Relaxed structures: amorphous Si73Ca18P9 oxide

A learned potential made each cell by melting and quenching, and DFT then relaxed it at 0 K.

A cell of the glass, with its volume free (Ca6O66P4Si25), relaxed in r2SCAN+rVV10:
101
Lattice="11.2225 0 0 0 11.2225 0 0 0 11.2225" pbc="T T T"
O 11.15 8.782 0.017
Si 1.218 0.324 0.051
O 8.069 5.356 0.096
O 4.789 7.737 0.248
Si 9.373 0.689 0.27
O 4.907 1.888 0.542
Ca 4.215 9.913 0.526
O 10.93 0.461 0.736
O 8.597 8.538 0.803
O 10.227 6.447 0.856
Si 10.082 8.14 1.109
O 6.362 9.988 1.07
O 2.188 10.892 1.123
Si 2.259 4.781 1.245
O 8.421 0.469 1.538
O 2.955 6.191 1.493
Si 4.352 7.054 1.598
O 3.269 3.594 1.719
Si 4.499 2.62 2.002
O 0.875 4.629 2.056
Si 7.299 10.651 2.146
O 5.491 6.059 2.229
O 5.818 3.426 2.449
O 10.717 8.453 2.532
O 4.047 8.288 2.632
Ca 0.786 10.278 2.819
O 4.033 1.445 2.979
O 6.336 0.324 3.146
Si 5.959 4.872 3.196
O 8.119 9.795 3.352
Si 0.275 4.386 3.519
O 9.873 4.393 3.486
O 7.504 5.101 3.613
Si 4.945 0.448 3.909
O 0.822 3.002 4.1
O 1.884 8.77 4.074
Si 3.465 8.815 4.074
O 4.102 10.337 4.175
O 4.936 4.743 4.444
P 8.772 4.915 4.534
O 0.838 5.583 4.498
O 0.921 0.387 4.589
Ca 10.99 7.715 4.569
P 8.575 10.278 4.757
O 8.64 0.546 4.876
O 9.24 6.238 5.028
Si 1.267 1.825 5.095
O 9.882 9.605 5.13
O 4.189 7.926 5.23
O 5.24 1.229 5.32
O 2.793 2.138 5.546
O 8.49 3.815 5.517
O 7.476 9.706 5.744
Si 4.485 4.824 5.987
O 2.878 5.044 6.092
Si 1.358 5.542 6.059
Si 4.173 1.943 6.326
Ca 8.026 1.878 6.525
O 0.418 1.951 6.534
O 1.114 7.029 6.615
Ca 11.208 10.807 6.591
O 4.819 3.396 6.701
O 5.256 6.043 6.685
Si 4.65 7.549 6.734
O 0.349 4.544 6.826
O 1.691 9.572 6.987
Si 6.86 9.698 7.244
O 5.729 8.596 7.281
Si 0.33 3.153 7.617
Si 1.899 8.148 7.6
O 6.303 11.208 7.566
O 9.184 0.298 7.67
O 3.99 1.093 7.685
O 3.402 7.563 7.733
O 10.197 2.87 8.44
O 7.847 9.37 8.494
Si 5.106 0.372 8.628
O 1.603 3.166 8.596
O 10.441 9.485 8.665
Si 9.104 10.397 8.791
O 1.321 8.036 9.127
O 7.966 3.886 9.193
O 5.854 1.699 9.446
O 6.375 6.234 9.442
O 9.341 6.844 9.715
O 4.663 10.532 9.664
O 3.815 3.02 9.83
Si 9.389 3.34 9.76
Si 0.391 9.179 9.767
O 1.107 10.661 9.912
Si 7.037 4.981 10.036
Si 2.186 3.123 10.079
O 8.944 10.912 10.304
P 5.158 2.63 10.433
O 10.233 4.567 10.45
Ca 6.914 8.182 10.633
O 5.954 3.875 10.737
P 9.489 5.911 10.842
O 1.668 1.835 10.86
O 9.235 2.186 10.861
O 1.947 4.481 10.9

A cell of the glass, with its volume free (Ca7O64P2Si26), relaxed in r2SCAN+rVV10:
99
Lattice="11.3004 0 0 0 11.3004 0 0 0 11.3004" pbc="T T T"
O 1.466 9.522 0.14
Si 9.853 1.298 0.231
O 10.964 0.154 0.467
Si 2.751 1.679 0.491
Si 10.219 6.942 0.617
O 4.259 7.814 0.651
Si 9.189 4.004 0.807
O 10.147 5.331 0.785
Si 5.912 7.912 0.796
O 10.28 2.774 0.872
O 8.493 0.895 1.036
O 3.233 5.328 0.979
Si 0.944 10.703 1.118
O 2.1 0.455 1.376
O 6.548 6.493 1.377
O 3.279 2.653 1.685
Si 3.503 6.821 1.654
O 6.238 9.092 1.834
O 10.348 7.705 2.007
Si 3.64 4.131 2.068
O 8.207 4.055 2.083
O 5.251 4.239 2.228
O 9.268 10.095 2.299
Si 8.514 0.213 2.498
O 2.132 7.121 2.474
O 0.546 9.913 2.519
Si 5.851 5.699 2.607
Si 10.435 9.111 2.763
O 4.568 6.646 2.918
O 7.074 11.203 3.126
O 2.844 4.624 3.407
Si 6.408 9.695 3.351
O 9.414 1.173 3.469
Si 8.102 4.514 3.646
Si 2.066 6.023 3.73
O 6.812 5.449 3.869
O 0.535 5.638 3.887
O 9.35 5.447 4.004
O 7.591 8.767 4.059
O 10.306 8.715 4.32
O 5.16 9.813 4.3
O 8.127 3.187 4.585
O 10.736 3.268 4.621
Si 9.458 2.255 4.656
Si 10.685 4.946 4.763
O 2.683 6.837 4.994
Si 8.84 8.798 5.083
Ca 1.632 9.54 5.139
O 0.011 11.177 5.37
O 8.882 10.381 5.657
O 9.501 1.426 6.095
O 8.692 7.721 6.207
O 2.939 10.967 6.238
Ca 5.224 11.026 6.154
P 10.058 11.257 6.165
O 10.745 5.256 6.302
Si 3.35 6.018 6.281
O 4.919 5.817 6.426
O 2.555 4.641 6.465
O 5.84 2.117 6.729
O 0.421 8.813 6.894
Ca 6.61 7.232 6.993
Ca 0.703 3.632 7.258
O 2.287 2.021 7.506
O 2.891 7.071 7.506
Si 2.598 0.452 7.61
Ca 4.146 3.461 7.558
Ca 10.237 6.938 7.647
O 6.166 9.389 7.579
O 10.27 10.91 7.661
O 7.361 0.359 7.966
Si 6.792 1.894 7.99
Si 0.255 9.888 8.053
O 8.034 2.925 8.239
O 1.456 10.89 8.43
O 3.995 0.301 8.484
O 0.872 6.009 8.672
O 8.094 6.875 8.728
Si 6.91 10.258 8.709
P 2.327 6.449 8.804
O 10.533 3.776 9.041
O 5.759 2.039 9.305
O 3.123 5.288 9.334
Si 9.152 3.065 9.414
O 11.218 8.986 9.392
O 8.182 9.468 9.361
O 2.351 7.73 9.742
Si 4.908 0.7 9.771
Si 7.97 7.932 9.902
O 5.948 10.772 9.948
O 9.483 1.544 9.986
Si 1.021 8.38 10.422
Ca 0.911 4.421 10.577
O 6.502 8.008 10.617
O 8.428 3.853 10.695
O 1.788 2.47 10.825
O 4.059 1.014 11.081
O 9.054 7.61 11.075
O 0.352 7.094 11.163

A cell of the glass, with its volume free (Ca6O66P4Si25), relaxed in r2SCAN+rVV10:
101
Lattice="11.2207 0 0 0 11.2207 0 0 0 11.2207" pbc="T T T"
O 2.035 6.406 0.076
Si 2.396 7.962 0.196
O 8.621 0.279 0.356
O 6.514 4.039 0.571
Si 2.831 5.091 0.551
Si 5.969 5.576 0.665
O 7.148 8.4 0.696
O 4.36 5.528 0.935
O 0.169 9.823 1.24
O 4.88 2.121 1.295
O 2.357 8.455 1.722
Si 6.181 2.96 1.811
O 8.921 6.713 1.804
Si 8.577 0.86 1.858
O 2.302 4.48 1.915
O 7.37 1.91 1.977
Si 7.508 7.507 1.969
O 6.377 6.323 2.07
O 9.891 1.754 2.247
O 0.065 5.384 2.181
Si 1.249 9.459 2.467
Si 9.818 5.722 2.702
O 8.337 10.896 2.92
O 9.066 4.29 2.988
O 1.891 10.714 3.124
O 5.945 3.752 3.15
Si 1.282 4.608 3.2
O 7.405 8.4 3.279
Si 9.946 2.94 3.355
Ca 4.555 5.388 3.561
O 0.547 8.498 3.64
O 0.255 3.375 3.676
Si 7.887 9.788 3.999
O 2.669 3.884 4.109
O 1.456 6.006 4.139
O 10.052 6.534 4.138
Si 0.341 7.13 4.465
O 9.166 2.383 4.698
O 6.517 10.3 4.773
Ca 2.045 0.432 5.032
O 6.251 6.308 4.989
O 9.041 9.328 4.976
Ca 6.973 3.721 5.221
P 3.247 3.588 5.529
O 4.709 4.006 5.459
O 11.154 0.823 5.63
O 3.015 2.18 5.95
Ca 8.586 7.287 5.929
Si 9.894 1.685 6.006
O 0.225 7.382 6.102
O 8.825 4.885 6.182
Si 5.861 9.957 6.209
O 4.248 10.167 6.282
O 2.534 4.638 6.44
P 5.786 6.747 6.367
Ca 10.631 9.957 6.383
O 4.255 6.525 6.507
O 6.108 8.308 6.45
O 1.704 9.871 6.631
O 8.838 0.681 6.744
O 10.186 2.914 7.039
O 6.929 2.474 7.183
O 6.494 10.933 7.316
P 9.634 4.341 7.352
O 10.978 5.133 7.395
O 6.569 6.06 7.443
Si 3.071 9.902 7.41
Si 7.457 1.017 7.593
Si 3.348 5.574 7.61
Si 0.463 6.583 7.556
O 9.204 8.726 7.578
O 1.987 6.398 7.967
O 3.59 8.575 8.246
O 4.028 4.17 8.271
O 3.073 10.979 8.599
O 8.917 4.354 8.657
O 10.997 7.358 8.764
Ca 6.706 4.197 8.883
O 4.16 6.359 9.039
Si 9.683 8.3 9.033
O 2.297 2.108 9.089
O 7.791 0.99 9.188
P 4.37 7.829 9.323
O 5.813 8.277 9.267
Si 3.467 3.173 9.404
Si 2.336 0.615 9.741
O 8.562 7.397 9.774
O 4.841 2.407 9.893
O 7.587 9.67 9.898
O 10.247 9.511 9.99
O 0.881 0.118 10.238
Si 7.166 8.06 10.301
Si 7.524 11.167 10.408
O 1.489 8.85 10.451
O 2.829 4.026 10.601
O 6.498 6.344 10.598
O 3.908 8.166 10.761
Si 0.323 9.92 10.838
O 6.026 0.277 10.991
O 3.345 0.591 11.026
Si 4.798 1.293 11.133

A cell of the glass, with its volume free (Ca6O63P2Si26), relaxed in r2SCAN+rVV10:
97
Lattice="11.3265 0 0 0 11.3265 0 0 0 11.3265" pbc="T T T"
O 4.857 6.306 0.292
P 3.478 7.185 0.316
O 7.225 5.233 0.358
Ca 5.244 10.173 0.395
Si 6.431 6.654 0.583
Ca 6.293 2.543 0.692
O 0.072 1.166 0.755
O 2.431 6.3 0.87
O 3.824 8.532 0.876
Si 9.831 0.954 1.111
O 2.526 1.573 1.334
Ca 3.524 4.482 1.648
O 10.897 8.657 1.585
O 6.218 0.507 1.67
Si 1.144 1.053 1.971
O 9.437 2.267 2.034
O 6.841 7.118 2.044
O 9.733 10.953 2.024
O 5.257 3.248 2.508
Si 10.945 9.943 2.533
O 0.996 10.858 2.551
O 6.269 9.526 2.808
O 4.201 6.022 2.951
Si 6.29 11.135 3.099
O 0.539 2.053 3.172
Si 10.336 2.651 3.339
Si 6.839 8.087 3.324
O 10.429 4.235 3.608
O 8.358 8.276 3.822
O 4.927 0.115 3.977
O 7.627 0.145 3.97
Si 5.755 3.298 4.006
O 7.298 2.739 4.076
O 10.689 9.443 4.063
Si 4.904 6.143 4.334
O 5.948 7.415 4.467
O 9.695 1.819 4.619
O 10.447 6.794 4.558
O 5.731 4.754 4.664
Si 9.727 8.267 4.655
Si 8.059 1.492 4.75
Si 10.039 5.25 4.827
O 2.778 0.993 4.973
O 4.876 2.347 5.048
O 8.429 5.167 5.015
P 4.276 0.899 5.182
O 3.837 6.375 5.522
Ca 0.863 1.18 5.989
O 10.745 4.614 6.158
O 9.426 8.643 6.208
O 7.649 1.294 6.276
O 4.664 0.274 6.476
Si 7.834 5.218 6.525
O 1.793 5.312 6.685
O 6.4 5.877 6.792
Si 3.161 6.103 6.918
O 7.944 3.748 7.181
O 8.821 6.292 7.234
Si 0.52 4.628 7.346
Si 7.553 2.214 7.623
O 0.905 3.065 7.649
O 2.862 7.538 7.615
Si 9.148 7.837 7.582
O 4.143 5.225 7.911
O 0.831 0.644 8.189
Si 5.611 5.871 8.193
O 8.874 1.635 8.426
O 10.507 7.672 8.447
O 6.274 2.01 8.504
O 8.035 8.535 8.509
O 5.319 7.405 8.621
Ca 5.421 11.304 8.569
O 0.114 5.265 8.77
Si 3.836 8.061 8.809
O 3.894 9.629 8.945
Si 0.809 2.051 8.969
O 6.572 5.114 9.246
Si 10.587 6.431 9.506
Ca 2.017 10.624 9.639
O 10.82 2.53 9.806
Si 9.265 2.126 9.889
O 9.121 5.798 9.855
O 2.028 2.081 10.035
O 3.148 7.357 10.119
Si 7.778 8.949 10.086
O 6.844 10.243 10.118
Si 7.847 4.911 10.211
O 8.284 3.353 10.361
O 3.916 0.411 10.666
O 0.436 9.723 10.676
O 11.129 7.08 10.863
O 6.899 7.775 10.858
O 9.208 8.958 10.859
O 8.978 1.036 11.077
Si 3.245 1.803 11.128
O 4.223 3.036 11.29
Si 10.781 8.647 11.264

A cell of the glass, with its volume free (Ca6O66P4Si25), relaxed in r2SCAN+rVV10:
101
Lattice="11.2112 0 0 0 11.2112 0 0 0 11.2112" pbc="T T T"
Si 10.245 8.302 0.097
O 0.6 3.591 0.155
O 8.489 4.791 0.228
O 2.249 5.774 0.171
P 0.576 10.868 0.156
O 6.945 2.769 0.385
O 11.129 9.564 0.774
Si 3.391 6.734 0.858
Si 1.304 4.781 1.02
P 8.112 3.557 1.077
O 6.806 0.163 1.223
O 0.579 0.715 1.198
O 9.278 2.685 1.311
O 4.099 10.113 1.324
O 9.682 7.583 1.442
O 2.669 7.914 1.645
O 4.263 5.689 1.78
O 0.146 5.487 1.888
O 2.285 3.942 2.049
O 7.437 4.13 2.339
Si 3.122 9.379 2.346
Ca 11.17 2.34 2.562
Si 10.424 6.66 2.589
Si 6.438 0.303 2.793
Si 3.532 4.686 2.839
O 4.996 1.012 2.973
O 1.856 10.09 2.982
O 9.208 5.804 3.248
O 7.462 1.387 3.425
O 4.593 3.603 3.436
Ca 11.052 9.857 3.534
O 4.054 8.903 3.621
O 6.593 10.118 3.588
Si 8.314 4.583 3.678
O 11.164 7.558 3.657
O 9.966 0.777 3.917
O 9.215 3.287 4.043
O 2.851 5.569 3.981
Si 4.607 2.117 4.07
Si 8.773 1.72 4.35
O 3.075 1.799 4.478
O 0.892 3.008 4.612
O 7.202 4.913 4.766
O 7.864 8.497 5.127
Si 6.632 9.578 5.113
Si 3.814 8.888 5.186
O 1.118 0.614 5.261
P 1.769 2.022 5.251
O 5.507 1.908 5.399
O 4.878 5.983 5.449
Si 3.246 5.998 5.515
O 2.918 7.626 5.64
O 5.342 8.855 5.746
O 8.148 1.835 5.872
Si 6.297 5.488 5.946
O 9.47 6.71 5.903
Ca 0.539 6.925 5.875
O 3.088 10.172 5.903
O 0.434 9.415 6.02
O 6.855 10.841 6.113
Si 1.54 10.528 6.191
Si 6.707 1.241 6.281
P 8.363 7.579 6.333
O 2.276 5.324 6.525
O 2.199 2.288 6.726
O 7.099 6.705 6.705
O 6.009 4.314 7.016
O 8.611 8.534 7.47
O 1.45 11.195 7.726
O 6.26 1.437 7.837
O 0.115 7.29 8.045
Si 2.146 1.412 8.121
O 9.311 0.14 8.173
Ca 10.673 9.459 8.194
O 3.665 1.023 8.584
Si 5.723 4.564 8.581
Si 5.085 1.737 8.904
O 5.086 6.025 8.851
Ca 7.628 9.823 8.978
O 4.833 3.312 9.117
O 0.256 4.815 9.148
O 1.427 2.343 9.198
Si 10.87 6.347 9.222
O 7.163 4.457 9.3
O 9.242 6.085 9.274
O 5.649 8.766 9.267
Si 9.611 0.953 9.495
O 10.086 2.518 9.546
Si 0.269 3.34 9.785
Si 5.53 7.276 9.831
Si 7.982 5.594 10.095
O 10.799 0.077 10.211
O 9.287 8.939 10.215
O 5.588 0.959 10.266
O 8.209 0.783 10.352
O 6.954 6.78 10.49
Ca 3.983 10.004 10.472
O 11.2 7.153 10.622
O 1.827 10.49 10.636
O 4.338 7.392 10.935
Si 6.918 1.175 11.205

A cell of the glass, with its volume free (Ca7O64P2Si26), relaxed in r2SCAN+rVV10:
99
Lattice="11.2744 0 0 0 11.2744 0 0 0 11.2744" pbc="T T T"
Si 6.079 2.606 0.045
O 9.696 8.227 0.028
Ca 10.639 10.276 0.291
O 1.414 5.248 0.55
P 8.457 8.277 0.851
Ca 1.401 7.721 1.227
O 3.421 8.825 1.534
O 6.378 2.773 1.61
O 8.536 9.738 1.56
O 8.126 7.153 1.748
O 10.704 3.738 1.94
Si 0.587 4.848 1.942
O 0.313 9.361 2.217
O 8.235 1.036 2.288
O 11.248 6.269 2.366
Ca 9.125 5.352 2.678
O 4.981 10.61 2.705
Si 7.266 2.278 2.843
Si 8.488 10.796 2.797
Si 3.996 9.292 2.939
O 1.75 4.344 2.993
O 9.99 10.949 3.419
O 8.253 3.34 3.486
Ca 10.276 2.168 3.616
Si 10.845 9.508 3.595
O 6.205 1.524 3.824
O 4.831 8.179 3.8
O 9.555 8.532 3.799
O 2.787 9.851 3.869
O 7.338 10.421 3.857
Si 5.892 11.22 3.896
O 7.236 7.247 4.42
Si 1.498 4.004 4.547
O 1.486 2.405 4.755
Si 5.686 7.426 4.943
Si 8.717 7.718 4.902
O 11.179 4.339 4.961
O 9.55 6.313 4.96
O 0.466 9.46 4.952
O 4.965 6.009 5.286
Si 2.008 9.958 5.262
O 5.214 10.911 5.301
O 2.528 4.892 5.382
O 10.687 1.077 5.639
O 1.921 0.149 5.894
Si 10.443 5.384 5.957
Si 0.934 1.468 6.05
Si 3.955 5.04 6.114
O 8.674 8.676 6.227
O 4.545 3.536 6.258
O 5.859 8.309 6.305
O 2.789 9.007 6.336
O 0.306 6.206 6.759
Si 5.792 11.127 6.802
O 6.009 1.431 7.042
O 9.377 4.837 7.058
O 7.187 10.342 7.062
Ca 9.533 11.023 7.101
Si 7.249 8.536 7.181
O 7.601 6.842 7.346
O 1.062 2.154 7.463
Si 5.155 2.715 7.519
O 3.64 5.666 7.579
Si 3.493 9.403 7.742
O 4.629 10.526 7.718
Si 8.682 5.923 8.098
O 6.149 3.765 8.233
Si 0.199 6.586 8.34
O 4.019 2.201 8.539
O 4.047 8.108 8.524
O 9.078 1.282 8.613
O 0.973 7.962 8.561
O 9.91 6.812 8.679
O 2.414 10.082 8.731
O 7.066 8.69 8.844
Si 4.087 6.548 8.856
O 11.052 10.419 8.915
Si 1.002 9.44 9.245
Ca 0.17 1.526 9.334
O 0.783 5.373 9.254
O 5.576 6.157 9.296
Si 6.446 4.808 9.419
O 8.018 5.159 9.352
Si 3.338 2.172 10.015
Si 8.567 0.961 10.086
O 2.578 3.611 10.15
O 3.083 6.24 10.104
P 6.887 9.578 10.086
O 8.055 10.586 10.115
Si 1.972 5.071 10.319
O 5.552 10.159 10.319
O 2.283 1.03 10.36
O 7.221 1.745 10.576
O 6.078 4.142 10.823
O 1.265 9.29 10.835
Ca 3.396 10.371 11.043
O 9.835 1.005 11.07
O 4.595 1.989 11.074
O 7.16 8.525 11.239
